Relaxed structures: amorphous SiO2/HfO2 with an oxide layer of 75% Ho and 25% Y

Each slab has the added oxide between SiO2 below and HfO2 above. Learned potentials melted, quenched and relaxed it. DFT then relaxed only its middle, for up to 12 steps.

A slab (Hf24Ho6O108Si24Y2), relaxed in r2SCAN:
164
Lattice="10.5 0 0 0 10.5 0 0 0 29" pbc="T T F"
O 1.267 0.123 5.207
O 0.49 7.967 5.311
O 6.557 0.323 5.401
O 2.345 2.781 5.379
O 9.202 10.196 5.447
O 3.813 0.568 5.519
O 9.549 5.747 5.699
Si 2.338 1.19 5.836
O 5.148 8.707 5.808
Si 0.176 9.542 5.779
O 1.743 5.409 5.864
O 7.135 4.186 6.025
O 4.388 4.452 6.092
Si 0.481 6.482 6.097
O 7.004 6.656 6.12
Si 5.132 10.328 6.064
Si 2.765 4.144 6.234
Si 7.849 10.387 6.332
Si 8.097 5.47 6.4
Si 6.256 7.944 6.739
Si 5.749 4.013 6.915
O 7.51 8.94 7.003
O 1.971 1.234 7.42
O 0.181 9.492 7.393
O 5.652 2.505 7.469
O 7.8 0.941 7.593
O 5.297 0.058 7.69
O 0.517 6.892 7.671
O 2.685 3.723 7.804
O 8.501 5.274 7.976
O 5.387 7.601 8.069
Si 6.307 1.23 8.241
O 5.978 4.854 8.306
Si 2.272 2.344 8.549
Si 0.326 8.301 8.461
O 0.695 2.527 9.061
Si 7.527 4.845 9.138
O 9.403 8.01 9.255
O 8.342 3.5 9.64
O 1.321 8.789 9.59
O 3.354 2.022 9.677
Si 5.124 7.667 9.671
O 6.407 1.468 9.825
Si 9.934 2.945 10.035
O 3.701 8.326 9.968
O 7.711 6.094 10.201
O 6.217 8.75 10.187
O 0.106 4.3 10.636
O 5.085 6.332 10.64
O 1.946 6.403 10.566
Si 8.845 7.239 10.556
Si 2.279 8.008 10.617
O 9.617 1.697 10.975
Si 3.596 2.47 11.217
O 4.192 3.983 11.299
Si 0.733 5.582 11.307
Si 6.288 1.405 11.424
O 10.031 6.637 11.455
O 8.281 8.326 11.642
Si 6.794 8.941 11.677
O 4.737 1.456 11.799
O 7.058 0.058 11.938
Si 4.792 5.36 11.904
O 2.268 2.324 12.05
O 2.096 8.626 12.096
O 7.086 2.491 12.381
O 6.216 4.994 12.675
O 1.294 5.18 12.754
O 5.882 8.347 12.802
Ho 9.079 0.979 12.855
O 3.899 5.99 13.145
O 10.086 2.831 13.532
Si 6.59 3.628 13.509
Hf 1.651 9.17 13.924
O 0.335 0.241 13.99
Ho 1.708 2.191 13.969
Hf 2.087 6.012 14.274
O 0.548 7.508 14.304
O 2.866 0.291 14.399
O 5.362 3.148 14.39
O 7.885 3.881 14.477
Ho 5.222 7.42 14.522
Si 9.464 3.623 14.792
O 3.066 7.853 14.828
O 8.313 0.275 14.92
O 2.399 4.135 15.145
O 10.164 5.047 15.167
O 5.263 9.479 15.554
O 7.276 7.681 15.655
Ho 9.527 7.072 15.764
O 9.963 2.703 16.06
Y 4.479 3.775 16.238
O 5.444 5.793 16.155
Hf 7.121 9.873 16.192
Hf 3.518 10.198 16.187
Ho 10.131 0.453 16.303
O 1.435 9.558 16.404
O 3.854 1.533 16.831
Y 0.966 4.305 17.034
O 0.84 6.595 16.986
O 9.01 9.12 16.953
O 7.006 1.045 17.336
Hf 6.653 6.739 17.409
O 8.387 5.715 17.493
O 3.057 4.981 17.576
O 1.566 2.224 17.764
O 3.523 9.008 17.867
Hf 1.667 8.07 18.02
O 6.711 8.749 18.07
O 9.815 0.602 18.566
O 5.076 3.264 18.563
Hf 3.441 1.909 18.824
O 5.303 6.607 18.915
O 10.363 3.942 19.012
O 0.102 8.484 19.017
Hf 8.748 9.15 19.005
Hf 6.579 1.809 19.086
O 4.943 0.623 19.33
Hf 3.776 5.346 19.315
Hf 0.476 1.903 19.371
Hf 8.869 5.191 19.372
Ho 4.963 8.871 19.453
O 2.664 7.038 19.636
O 2.14 0.62 19.739
O 7.675 3.668 19.717
O 8.158 7.174 19.728
O 2.679 3.598 19.837
O 7.621 0.17 19.859
O 0.972 1.947 21.412
O 6.218 1.952 21.418
O 6.215 5.446 21.403
O 0.963 5.451 21.416
O 0.965 8.941 21.418
O 6.218 8.942 21.411
O 3.496 1.945 21.611
O 8.744 1.949 21.606
O 3.489 5.446 21.604
O 8.742 5.449 21.615
O 3.493 8.944 21.606
O 8.743 8.95 21.619
Hf 2.38 0.195 21.897
Hf 7.631 0.199 21.901
Hf 2.379 3.696 21.895
Hf 7.628 3.699 21.896
Hf 2.375 7.196 21.9
Hf 7.63 7.198 21.896
Hf 4.964 1.946 23
Hf 10.215 1.948 22.995
Hf 4.966 5.446 22.988
Hf 10.213 5.448 23.003
Hf 4.964 8.943 22.993
Hf 10.216 8.947 23.005
O 1.009 0.198 23.368
O 3.818 0.194 23.424
O 6.257 0.195 23.369
O 9.069 0.204 23.429
O 1.008 3.699 23.368
O 3.817 3.697 23.421
O 6.258 3.703 23.368
O 9.066 3.696 23.425
O 1.007 7.198 23.378
O 3.817 7.196 23.42
O 6.257 7.192 23.364
O 9.066 7.199 23.43

A slab (Hf24Ho6O108Si24Y2), relaxed in r2SCAN:
164
Lattice="10.5 0 0 0 10.5 0 0 0 29" pbc="T T F"
O 7.506 3.908 5.067
O 10.264 2.8 5.345
O 5.923 6.235 5.257
Si 6.281 4.722 5.829
Si 8.931 3.667 5.854
O 4.933 3.802 5.901
O 3.517 6.931 5.886
O 5.306 8.948 5.899
O 1.143 0.468 5.975
O 2.437 2.69 5.981
Si 5.055 7.336 6.123
O 4.754 1.205 6.193
O 9.44 5.187 6.163
Si 0.943 2.064 6.26
O 1.452 8.335 6.381
Si 3.985 2.627 6.53
O 1.377 5.684 6.706
Si 2.263 7.018 6.889
Si 4.836 10.209 6.858
Si 1.723 9.815 6.96
O 8.547 2.899 7.236
O 6.855 5.044 7.318
O 3.308 9.922 7.285
Si 10.419 5.594 7.385
O 5.298 7.05 7.71
O 0.447 2.175 7.83
O 3.798 2.827 8.134
O 10.167 6.987 8.161
O 5.816 10.239 8.163
Si 6.586 6.3 8.302
Si 9.658 3 8.415
O 7.691 7.498 8.367
O 1.031 9.946 8.382
O 2.628 7.058 8.47
O 10.247 4.505 8.567
Si 9.068 7.645 9.15
O 9.398 9.166 9.531
Si 3.762 2.662 9.711
Si 5.787 9.839 9.728
O 6.719 5.608 9.815
Si 0.422 9.646 9.801
O 9.06 2.538 9.851
Si 2.207 7.134 10.04
O 2.684 1.526 10.091
O 5.23 2.292 10.188
O 6.022 8.294 10.287
O 3.336 4.066 10.397
O 1.264 8.403 10.432
O 4.256 9.84 10.386
O 8.959 6.854 10.546
O 6.755 0.298 10.588
O 1.43 5.813 10.582
O 0.375 0.455 10.724
O 0.921 3.166 10.913
O 3.581 7.24 10.877
Si 7.779 5.865 11.029
Si 1.45 1.607 11.143
Si 1.957 4.402 11.171
Si 4.613 8.44 11.196
Si 6.052 1.558 11.367
Si 8.727 2.952 11.393
O 8.723 4.587 11.56
O 7.23 2.564 11.764
O 7.242 6.375 12.459
O 5.193 1.179 12.641
O 1.882 1.347 12.636
O 9.587 2.326 12.644
O 2.181 4.45 12.762
O 4.825 8.562 12.761
O 4.569 5.105 13.583
Ho 3.518 0.885 13.794
Ho 8.793 5.585 13.915
Ho 5.578 6.858 13.867
Si 3.227 4.376 13.998
Si 9.559 2.653 14.254
O 8.182 3.429 14.627
O 0.064 3.922 14.6
O 3.466 2.906 14.684
O 1.661 9.669 14.714
Ho 9.883 9.497 14.795
O 9.492 7.387 14.911
O 9.912 1.329 15.142
O 2.456 5.258 15.212
O 7.178 5.973 15.216
O 4.052 7.545 15.404
O 7.725 9.59 15.529
O 4.283 10.422 15.778
Hf 2.83 9.043 16.069
Hf 1.047 4.258 16.347
O 6.044 1.871 16.413
O 5.065 4.638 16.538
Hf 6.208 10.405 16.486
Y 7.15 3.848 16.555
Ho 7.954 7.458 16.616
O 1.64 2.367 16.666
Hf 3.779 6.087 16.732
O 10.206 9.669 16.925
Ho 4.042 2.73 17.032
O 5.946 8.372 17.134
Hf 0.2 1.125 17.179
O 2.121 7.479 17.293
O 10.235 5.122 17.498
O 2.661 4.545 17.633
O 9.259 2.41 17.749
O 2.101 10.108 17.748
O 7.553 5.561 17.944
O 9.248 7.644 18.378
Hf 0.617 8.383 18.444
O 6.061 3.275 18.65
O 6.21 10.445 18.584
O 4.438 6.621 18.67
O 3.882 1.628 19.034
Hf 5.491 8.403 19.056
O 0.648 1.4 19.231
Hf 9.417 5.791 19.242
Hf 6.111 5.259 19.507
Hf 2.467 0.331 19.617
Y 2.394 5.418 19.586
O 0.709 6.763 19.627
Hf 5.946 1.607 19.72
Hf 9.544 2.511 19.756
O 6.826 7.242 19.761
O 7.837 1.636 20.132
O 0.379 4.156 20.051
O 7.989 4.406 20.14
O 0.94 9.443 20.086
O 4.044 9.478 20.082
O 4.309 4.441 20.19
O 2.46 5.631 21.744
O 5.958 5.635 21.743
O 9.464 5.632 21.747
O 2.461 0.384 21.76
O 5.962 0.388 21.76
O 9.462 0.383 21.761
O 2.461 3.102 21.945
O 5.963 3.107 21.947
O 9.465 3.102 21.943
O 2.46 8.357 21.951
O 5.963 8.36 21.955
O 9.461 8.356 21.951
Hf 0.713 4.219 22.226
Hf 4.211 4.218 22.226
Hf 7.715 4.218 22.224
Hf 0.711 9.471 22.243
Hf 4.211 9.471 22.242
Hf 7.713 9.472 22.244
Hf 2.462 1.634 23.342
Hf 5.963 1.636 23.342
Hf 9.464 1.636 23.342
Hf 2.46 6.877 23.333
Hf 5.961 6.878 23.333
Hf 9.461 6.88 23.334
O 0.715 0.337 23.719
O 4.213 0.336 23.718
O 7.713 0.339 23.719
O 0.715 5.582 23.703
O 4.21 5.581 23.701
O 7.71 5.584 23.697
O 0.712 2.781 23.761
O 4.211 2.779 23.758
O 7.715 2.781 23.757
O 0.709 8.024 23.764
O 4.21 8.022 23.762
O 7.712 8.024 23.766

A slab (Hf24Ho6O108Si24Y2), relaxed in r2SCAN:
164
Lattice="10.5 0 0 0 10.5 0 0 0 29" pbc="T T F"
O 0.204 5.249 5.114
O 2.096 7.242 5.247
O 9.776 2.42 5.368
O 7.091 1.838 5.514
O 10 7.893 5.469
O 7.37 8.236 5.452
O 4.869 7.239 5.583
O 8.949 10.359 5.578
Si 0.604 6.722 5.734
Si 8.625 1.405 6
Si 10.411 3.842 5.95
O 4.255 3.054 6.119
Si 3.409 7.758 6.092
Si 8.78 8.806 6.051
O 3.461 9.398 6.116
Si 6.324 7.329 6.304
Si 5.748 2.313 6.402
O 1.421 3.504 6.533
O 7.015 5.874 6.494
O 5.224 0.851 6.923
O 9.135 4.276 6.863
Si 2.862 2.906 7.04
Si 3.783 0.12 7.147
O 2.651 1.291 7.11
O 6.499 3.457 7.274
Si 7.624 4.631 7.318
O 0.657 6.54 7.351
O 8.755 1.414 7.643
O 3.221 7.095 7.57
O 8.639 8.682 7.699
O 6.136 8.044 7.768
Si 1.826 6.92 8.393
O 3.176 3.6 8.499
O 3.758 9.966 8.608
Si 7.291 8.768 8.658
O 7.843 4.937 8.881
O 7.026 10.352 8.906
Si 8.287 0.9 9.108
O 1.831 8.262 9.311
O 1.843 5.646 9.421
Si 2.708 9.584 9.739
O 9.459 10.412 9.681
O 7.451 7.642 9.827
O 1.62 0.275 9.863
Si 2.605 4.278 9.858
O 7.982 2.065 10.135
Si 7.526 6.023 10.074
Si 0.232 10.472 10.642
O 1.762 3.177 10.693
O 3.799 4.736 10.856
O 6.226 5.587 10.991
O 8.817 5.898 11.052
O 3.648 9.58 11.064
O 0.471 9.14 11.478
O 10.489 1.284 11.607
Si 4.751 5.719 11.668
O 4.26 7.25 11.663
Si 1.153 2.442 12.022
Ho 8.459 2.599 12.099
Si 4.497 8.778 12.177
O 6.123 9.017 12.334
O 0.068 3.451 12.64
Si 8.712 6.003 12.653
O 6.283 2.988 12.921
O 2.212 1.666 12.967
O 8.326 4.547 13.217
O 7.459 6.936 13.203
O 4.617 5.399 13.312
O 10.112 6.371 13.339
Ho 0.491 8.324 13.31
Si 7.308 8.597 13.439
O 8.897 9.03 13.416
O 7.653 0.94 13.48
O 3.758 9.121 13.597
Si 6.336 1.767 13.949
O 2.05 4.618 14.342
Hf 2.854 0.412 14.463
O 4.912 1.169 14.511
Ho 10.398 4.377 14.612
Ho 6.585 4.713 14.603
Si 3.521 5.107 14.584
O 0.998 10.014 14.605
Y 9.372 0.287 14.864
O 6.727 9.002 14.877
O 9.726 2.323 15.11
O 6.72 2.507 15.401
O 4.496 4.101 15.407
O 3.333 6.538 15.439
O 8.448 4.606 15.792
Ho 4.916 8.208 15.764
O 2.774 2.008 15.922
O 6.683 6.497 15.967
O 3.481 9.852 16.14
O 0.022 6.305 16.17
Hf 4.865 2.322 16.435
Hf 8.465 6.325 16.775
O 8.601 0.428 16.895
Y 8.451 2.706 16.882
Hf 1.913 6.5 17.016
O 0.015 3.728 17.413
O 6.018 3.788 17.492
Hf 1.867 2.798 17.565
O 6.003 0.918 17.657
O 2.338 4.772 17.75
O 5.899 8.539 17.669
O 0.848 1.033 17.822
O 0.88 8.185 17.764
Ho 2.258 9.812 17.901
O 3.413 7.579 18.02
O 8.591 7.998 17.985
Hf 7.434 9.796 18.058
O 3.707 2.152 18.302
O 8.32 5.175 18.536
O 8.864 2.632 19.196
Hf 6.485 4.513 19.181
Hf 10.137 4.362 19.29
Hf 4.848 8.134 19.296
Hf 10.149 8.22 19.318
Hf 4.977 1.039 19.406
Hf 10.122 1.061 19.426
O 3.757 9.912 19.408
O 8.881 9.985 19.482
O 0.354 6.274 19.678
O 0.959 2.833 19.799
O 5.914 6.358 19.77
O 6.246 9.827 19.848
O 6.109 2.717 19.95
O 0.883 9.801 19.874
O 4.902 1.053 21.504
O 10.153 1.054 21.503
O 4.902 4.553 21.505
O 10.153 4.552 21.5
O 4.903 8.052 21.502
O 10.152 8.058 21.502
O 2.181 1.057 21.697
O 7.431 1.05 21.702
O 7.429 4.549 21.699
O 2.181 4.556 21.699
O 2.18 8.058 21.694
O 7.43 8.054 21.7
Hf 1.067 2.806 21.985
Hf 6.315 2.8 21.988
Hf 1.067 6.307 21.982
Hf 6.316 6.301 21.987
Hf 1.064 9.807 21.983
Hf 6.316 9.802 21.988
Hf 3.65 1.054 23.088
Hf 8.904 1.052 23.09
Hf 3.652 4.555 23.09
Hf 8.903 4.551 23.086
Hf 3.65 8.056 23.085
Hf 8.903 8.055 23.088
O 2.505 2.807 23.514
O 4.947 2.803 23.462
O 7.756 2.803 23.516
O 10.198 2.806 23.458
O 2.506 6.307 23.509
O 4.949 6.306 23.462
O 7.758 6.301 23.511
O 10.199 6.307 23.456
O 2.5 9.806 23.513
O 4.941 9.802 23.456
O 7.752 9.803 23.521
O 10.194 9.807 23.458

A slab (Hf24Ho6O108Si24Y2), relaxed in r2SCAN:
164
Lattice="10.5 0 0 0 10.5 0 0 0 29" pbc="T T F"
O 7.592 0.254 5.236
O 5.003 0.852 5.226
O 8.409 8.034 5.241
O 2.281 0.068 5.513
O 10.147 10.115 5.462
O 7.334 5.437 5.613
O 4.732 4.597 5.676
O 6.743 2.852 5.782
Si 8.635 9.6 5.764
Si 6.46 1.243 5.896
O 2.041 4.934 5.95
Si 3.574 0.929 6.025
O 3.147 2.494 5.979
O 9.927 5.965 6.046
Si 8.407 6.592 6.072
Si 6.264 4.363 6.231
Si 3.355 4.049 6.364
Si 0.918 10.482 6.411
Si 0.693 5.272 6.817
O 0.814 1.424 7.133
O 8.428 9.501 7.373
O 3.861 0.274 7.5
O 6.341 0.931 7.489
O 0.218 3.897 7.482
O 7.872 6.981 7.564
O 0.94 9.397 7.615
O 5.873 8.886 7.68
O 6.105 4.55 7.863
O 3.555 4.084 7.99
O 1.153 6.205 8.045
Si 7.405 8.448 8.068
Si 5.293 10.36 8.141
Si 0.314 2.493 8.223
O 9.287 2.164 8.616
Si 4.897 4.13 8.904
Si 0.649 9.505 9.22
O 1.261 2.493 9.543
Si 0.399 6.451 9.469
O 5.315 2.729 9.606
O 9.318 6.098 9.623
O 0.382 8.029 9.717
O 7.727 8.379 9.66
O 5.177 10.146 9.732
O 9.828 10.406 9.782
O 4.684 5.356 9.933
Si 9.104 1.372 10.001
O 1.976 10.022 9.964
O 7.555 1.29 10.469
Si 8.33 7.062 10.505
O 1.153 5.638 10.608
O 7.03 6.139 10.748
Si 6.115 2.086 10.87
Si 5.456 6.31 10.992
O 4.915 7.83 11.078
Si 1.09 2.348 11.166
O 9.935 2.046 11.272
Si 5.084 9.6 11.288
Si 2.021 10.095 11.614
O 5.203 1.076 11.699
O 6.559 3.329 11.827
O 8.976 7.681 11.827
O 1.935 1.193 11.867
O 1.534 3.609 12.027
O 3.554 9.589 12.032
Si 1.065 5.156 12.169
O 0.752 9.367 12.245
O 6.352 9.538 12.32
Ho 8.564 9.76 12.303
O 5.161 5.616 12.454
O 10.137 5.135 12.922
Si 5.842 4.213 13.023
O 1.971 6.234 12.953
Y 3.651 7.492 13.542
Ho 0.262 7.654 13.735
O 8.287 1.188 13.829
O 4.715 3.368 13.757
Ho 5.63 0.916 13.931
Y 9.021 3.495 13.966
O 7.084 4.559 14.016
O 9.11 9.048 14.196
O 2.092 8.559 14.503
O 3.673 0.898 14.76
O 2.183 3.993 15.116
O 4.929 6.971 15.11
O 6.523 9.988 15.288
Hf 8.497 10.453 15.48
O 5.983 2.307 15.64
Hf 3.689 2.832 15.605
O 0.06 6.652 15.731
O 9.849 3.764 15.866
Ho 6.084 5.297 15.952
Ho 2.207 10.226 15.959
O 7.466 6.922 16.311
O 10.424 10.42 16.267
Hf 1.128 4.978 16.407
Ho 5.755 8.394 16.527
O 8.339 1.639 16.839
O 4.451 4.126 16.949
O 2.702 1.794 17.042
Si 6.848 2.308 16.984
O 3.612 8.995 16.996
Hf 9.269 7.194 17.16
O 7.284 3.855 17.346
O 2.529 5.928 17.387
O 8.192 9.237 17.353
Hf 9.468 3.29 17.922
O 0.963 3.745 18.023
O 9.227 5.431 18.003
O 6.089 1.493 18.145
O 5.681 6.233 18.055
Hf 10.12 10.172 18.265
O 10.403 8.247 18.404
O 1.672 10.296 18.427
Hf 3.917 5.395 18.635
O 5.475 9.173 18.71
O 10.431 1.67 18.776
Hf 1.919 1.957 18.854
Hf 3.414 9.144 18.922
Hf 7.318 5.313 19.136
Hf 7.316 9.073 19.264
O 3.339 3.433 19.552
O 5.692 4.149 19.581
O 7.992 7.236 19.569
O 3.446 7.251 19.625
O 8.542 0.052 19.68
O 3.661 0.652 19.671
Hf 5.198 2.3 19.664
O 8.466 3.715 19.695
O 1.823 2.031 21.317
O 7.071 2.035 21.328
O 1.82 5.535 21.322
O 7.067 5.537 21.334
O 1.818 9.026 21.317
O 7.066 9.03 21.33
O 4.351 2.03 21.518
O 9.599 2.032 21.523
O 4.35 5.531 21.515
O 9.596 5.532 21.522
O 4.347 9.028 21.524
O 9.594 9.028 21.526
Hf 3.238 0.279 21.801
Hf 8.486 0.28 21.812
Hf 3.236 3.78 21.8
Hf 8.484 3.781 21.815
Hf 3.233 7.279 21.803
Hf 8.48 7.28 21.817
Hf 0.576 2.028 22.906
Hf 5.821 2.029 22.912
Hf 0.571 5.529 22.908
Hf 5.816 5.529 22.915
Hf 0.575 9.026 22.907
Hf 5.82 9.028 22.915
O 1.869 0.277 23.271
O 4.674 0.281 23.334
O 7.116 0.282 23.283
O 9.929 0.28 23.335
O 1.869 3.776 23.274
O 4.673 3.782 23.332
O 7.116 3.777 23.29
O 9.928 3.782 23.337
O 1.869 7.282 23.281
O 4.673 7.276 23.334
O 7.116 7.284 23.295
O 9.927 7.277 23.339

A slab (Hf24Ho6O108Si24Y2), relaxed in r2SCAN:
164
Lattice="10.5 0 0 0 10.5 0 0 0 29" pbc="T T F"
O 1.678 7.81 5.161
O 2.26 10.498 5.394
O 1.025 2.388 5.604
O 9.948 6.637 5.626
O 1.518 5.007 5.659
O 4.038 8.484 5.813
O 7.526 5.428 5.932
Si 1.042 6.544 5.943
Si 2.509 8.99 5.919
Si 2.102 1.363 6.269
O 3.497 2.172 6.259
O 5.747 3.474 6.334
O 5.216 6.1 6.294
O 5.687 0.768 6.419
Si 0.705 3.779 6.379
O 9.637 4.157 6.352
Si 9.001 5.64 6.481
Si 6.244 4.941 6.78
Si 4.938 7.596 6.822
Si 4.978 2.168 6.873
O 6.199 8.6 7.094
O 1.365 6.654 7.542
O 2.074 9.091 7.472
Si 6.011 10.142 7.56
O 1.629 1.094 7.818
O 0.963 3.523 7.981
O 8.922 6.267 7.973
O 7.383 0.137 8.228
O 4.189 7.248 8.19
O 9.574 1.588 8.277
O 6.573 4.87 8.387
O 4.911 2.234 8.517
Si 1.471 7.997 8.467
Si 0.591 2.062 8.621
O 4.709 10.22 8.586
O 10.448 8.305 8.894
Si 8.236 1.189 9.096
Si 9.149 7.361 9.165
Si 4.107 8.624 9.229
O 7.422 2.548 9.294
O 7.848 8.214 9.498
Si 6.957 4.022 9.709
O 2.542 8.303 9.722
Si 4.427 2.864 9.936
O 2.972 3.564 9.889
O 0.772 1.721 10.17
O 5.518 3.981 10.447
O 9.692 6.586 10.475
O 8.397 0.428 10.551
O 0.37 4.221 10.636
O 4.993 8.393 10.571
O 8.134 4.53 10.713
Si 1.962 4.13 11.044
Hf 6.907 9.255 10.958
O 4.512 1.719 11.065
Si 9.62 5.141 11.118
O 2.375 5.623 11.457
Ho 10.231 0.915 11.8
O 7.424 7.983 12.248
O 2.133 3.079 12.3
Ho 3.579 7.096 12.312
O 5.976 10.494 12.261
Si 5.425 1.499 12.419
O 10.433 9.474 12.596
O 6.614 2.513 12.724
O 9.639 5.183 12.716
O 1.877 0.51 12.941
Si 2.6 1.928 13.322
O 2.28 8.378 13.478
O 4.207 1.763 13.583
O 9.988 2.171 13.632
Ho 8.168 3.671 13.588
Si 1.177 9.586 13.589
O 5.196 6.6 13.759
O 2.885 5.729 14.111
Hf 7.21 7.418 14.082
Y 0.674 6.042 14.229
O 7.437 5.473 14.565
O 9.123 7.559 14.744
O 1.966 2.349 14.768
Si 4.3 5.743 14.919
Si 0.334 2.665 14.961
O 6.572 8.972 15.125
O 0.048 4.226 15.16
O 0.847 9.706 15.178
O 4.84 4.307 15.465
O 8.007 2.949 15.613
O 4.271 10.346 15.711
O 1.021 7.219 15.99
O 4.21 6.841 16.149
Ho 2.717 8.686 16.081
Ho 4.401 2.235 16.221
Si 5.76 9.897 16.173
O 10.398 1.839 16.325
Hf 9.889 8.162 16.442
O 6.437 0.877 16.499
Ho 7.537 4.881 16.58
Hf 8.306 1.546 16.99
O 8.957 9.938 17.205
O 8.967 6.381 17.333
O 2.633 2.359 17.415
O 5.68 9.071 17.563
O 2.261 10.193 17.698
O 2.713 5.04 17.931
Hf 1.093 1.249 17.98
O 6.003 5.512 17.98
O 2.655 7.795 18.08
O 7.718 3.166 18.224
Hf 4.099 6.421 18.204
O 4.862 2.877 18.471
O 10.394 8.212 18.608
O 9.557 1.366 18.675
Hf 2.962 3.586 19.101
Hf 9.322 6.658 19.282
Hf 9.325 9.836 19.295
O 1.177 2.667 19.432
Hf 6.135 4.116 19.385
Hf 2.736 9.231 19.436
O 7.904 8.124 19.542
Hf 6.059 9.098 19.508
Y 9.649 3.438 19.564
O 4.522 7.793 19.714
O 7.541 0.114 19.927
O 4.336 5.034 19.94
O 7.932 5.157 19.944
O 0.292 5.386 19.861
O 0.85 10.39 19.855
O 4.306 10.397 19.895
O 2.507 4.001 21.579
O 6.01 4.001 21.581
O 9.51 4.003 21.582
O 2.509 9.251 21.568
O 6.006 9.254 21.569
O 9.509 9.257 21.567
O 2.508 1.278 21.763
O 6.008 1.278 21.766
O 9.508 1.282 21.764
O 2.509 6.525 21.774
O 6.01 6.526 21.772
O 9.509 6.528 21.762
Hf 4.257 0.162 22.049
Hf 7.759 0.164 22.049
Hf 0.758 0.163 22.05
Hf 0.758 5.411 22.063
Hf 4.259 5.411 22.064
Hf 7.76 5.41 22.064
Hf 9.509 7.998 23.149
Hf 2.509 2.744 23.159
Hf 6.009 2.744 23.161
Hf 9.509 2.744 23.162
Hf 2.509 8 23.155
Hf 6.01 8 23.155
O 0.76 4.037 23.535
O 4.257 4.037 23.534
O 7.758 4.037 23.537
O 0.757 9.29 23.521
O 4.257 9.291 23.522
O 7.755 9.29 23.518
O 0.758 1.594 23.581
O 4.257 1.595 23.579
O 7.758 1.595 23.583
O 0.754 6.85 23.585
O 4.259 6.85 23.587
O 7.762 6.851 23.584

A slab (Hf24Ho6O108Si24Y2), relaxed in r2SCAN:
164
Lattice="10.5 0 0 0 10.5 0 0 0 29" pbc="T T F"
O 0.426 2.668 5.091
O 3.056 2.138 5.213
O 5.72 2.302 5.156
O 8.345 2.953 5.243
O 6.562 4.777 5.721
Si 6.883 3.196 5.851
Si 4.426 1.811 6.004
Si 1.737 2.535 6.046
Si 9.728 3.36 5.951
O 4.343 6.039 6.046
O 10.031 4.957 6.076
O 3.531 8.483 6.124
O 1.696 6.511 6.224
O 4.562 0.267 6.38
Si 3.181 6.99 6.626
O 1.871 3.975 6.815
Si 5.746 5.693 6.77
Si 0.891 5.282 6.916
O 1.403 1.349 7.123
Si 4.098 9.515 7.247
O 6.633 6.939 7.258
O 4.299 2.592 7.427
O 6.863 2.815 7.446
O 9.836 2.84 7.506
O 9.449 0.381 7.98
Si 0.095 1.511 8.078
O 5.412 4.876 8.132
O 5.341 8.984 8.136
Si 5.512 3.273 8.246
O 3.284 7.019 8.26
O 7.892 8.933 8.308
O 2.936 9.624 8.398
O 0.522 5.616 8.455
Si 6.588 8.017 8.462
Si 8.252 10.364 8.897
O 6.975 0.801 9.138
Si 2.619 8.226 9.234
O 0.992 7.999 9.302
O 0.493 1.598 9.642
Si 0.291 6.576 9.7
O 9.166 6.627 9.714
O 5.578 2.843 9.794
O 6.722 7.467 10.001
Si 6.143 1.434 10.396
O 8.838 10.275 10.395
O 3.142 8.362 10.739
O 4.953 0.479 10.816
Si 8.076 7.02 10.802
O 0.868 6.038 11.094
Si 0.351 1.298 11.204
O 7.082 1.707 11.698
O 0.404 10.184 11.725
O 1.771 1.781 11.808
O 8.887 8.101 11.763
Si 9.336 9.619 11.752
Ho 3.398 10.196 11.829
O 7.704 5.881 11.874
O 9.65 2.059 11.969
Si 8.286 1.523 12.752
Ho 1.688 5.832 12.968
O 8.668 10.402 13.016
O 5.795 7.103 13.145
Si 2.043 2.181 13.39
Si 7.102 6.136 13.359
O 3.336 1.259 13.572
O 2.013 3.783 13.553
O 4.335 9.328 13.627
Si 4.622 7.777 14.031
O 6.819 4.784 14.089
O 3.162 7.019 14.061
O 8.027 2.111 14.188
O 8.165 7.082 14.272
O 0.038 5.582 14.392
O 0.889 1.701 14.48
O 0.143 8.146 14.62
Si 9.698 6.87 14.963
Ho 0.149 10.198 15.302
Ho 4.073 0.394 15.427
Ho 6.972 3.353 15.569
Y 0.466 3.687 15.551
O 5.059 7.757 15.597
O 4.488 2.563 15.669
Ho 7.198 8.418 16.125
O 2.196 9.88 16.13
O 8.962 4.025 16.185
O 2.515 4.609 16.196
Y 2.856 7.608 16.348
O 8.837 9.945 16.298
O 5.864 10.194 16.328
Si 3.983 3.9 16.376
O 5.274 4.861 16.366
O 9.262 6.727 16.508
O 0.324 1.244 17.721
O 1.23 6.834 17.678
O 3.846 1 17.931
Hf 8.883 5.13 17.878
O 7.163 6.412 17.905
O 7.174 3.85 18.001
O 0.394 4.124 17.963
O 3.725 8.952 18.006
O 7.34 1.122 18.084
O 3.824 3.724 18.063
O 3.849 6.335 18.067
O 0.329 9.245 18.089
O 7.315 9.037 18.194
Hf 2.056 10.394 18.276
Hf 5.637 10.432 18.34
Hf 9.073 10.415 18.296
Hf 5.599 5.214 18.424
Hf 2.13 5.196 18.452
O 9.265 6.616 19.388
Hf 0.291 2.585 19.456
Hf 0.445 7.776 19.484
Hf 3.819 2.38 19.617
Hf 7.367 2.522 19.572
Hf 7.457 7.658 19.616
Hf 3.867 7.751 19.638
O 2.013 1.379 19.701
O 5.566 1.397 19.823
O 9.168 1.398 19.767
O 9.044 3.921 19.853
O 5.628 6.646 19.893
O 2.078 3.861 20.019
O 5.545 3.91 20.027
O 2.098 6.565 19.992
O 9.086 9.117 20.004
O 2.115 9.169 19.983
O 5.505 9.171 20.007
O 0.329 2.762 21.681
O 3.832 2.762 21.677
O 7.339 2.76 21.681
O 0.329 8.014 21.67
O 3.83 8.014 21.671
O 7.334 8.009 21.673
O 0.329 0.04 21.864
O 3.833 0.04 21.867
O 7.332 0.037 21.862
O 0.327 5.287 21.872
O 3.829 5.287 21.874
O 7.332 5.286 21.873
Hf 2.077 4.173 22.163
Hf 5.58 4.175 22.165
Hf 9.079 4.169 22.168
Hf 2.079 9.426 22.151
Hf 5.581 9.423 22.154
Hf 9.08 9.42 22.15
Hf 0.329 1.505 23.26
Hf 3.832 1.509 23.259
Hf 7.333 1.502 23.26
Hf 0.328 6.761 23.256
Hf 3.827 6.762 23.257
Hf 7.33 6.759 23.259
O 2.082 2.8 23.634
O 5.579 2.801 23.634
O 9.081 2.797 23.642
O 2.076 8.053 23.623
O 5.576 8.055 23.629
O 9.08 8.052 23.629
O 2.08 0.359 23.679
O 5.584 0.358 23.683
O 9.078 0.354 23.68
O 2.077 5.612 23.687
O 5.579 5.614 23.686
O 9.077 5.61 23.69
